Relaxed crystal structures

CsHoCdTe3 (Cmcm), relaxed in r2SCAN+rVV10:
{"group": "Cmcm", "cell": {"a": 4.476, "b": 16.729, "c": 11.731}, "sites": [["Cs", "4c", 0, 0.2512, 0.25], ["Ho", "4a", 0, 0, 0], ["Cd", "4c", 0, 0.5414, 0.25], ["Te", "4c", 0, 0.936, 0.25], ["Te", "8f", 0, 0.3758, 0.5442]]}

CsSmCdSe3 (Cmcm), relaxed in r2SCAN+rVV10:
{"group": "Cmcm", "cell": {"a": 4.306, "b": 15.795, "c": 11.225}, "sites": [["Cs", "4c", 0, 0.2572, 0.25], ["Sm", "4a", 0, 0, 0], ["Cd", "4c", 0, 0.5419, 0.25], ["Se", "4c", 0, 0.9399, 0.25], ["Se", "8f", 0, 0.3771, 0.5483]]}

Cu2CdSnS4 (Pmn21), relaxed in r2SCAN+rVV10:
{"group": "Pmn2_1", "cell": {"a": 7.817, "b": 6.683, "c": 6.405}, "sites": [["Cu", "4b", 0.2503, 0.1683, 0], ["Cd", "2a", 0, 0.3334, 0.5015], ["Sn", "2a", 0, 0.6738, 0.9992], ["S", "2a", 0, 0.3227, 0.8977], ["S", "2a", 0, 0.6954, 0.379], ["S", "4b", 0.2434, 0.8529, 0.8565]]}
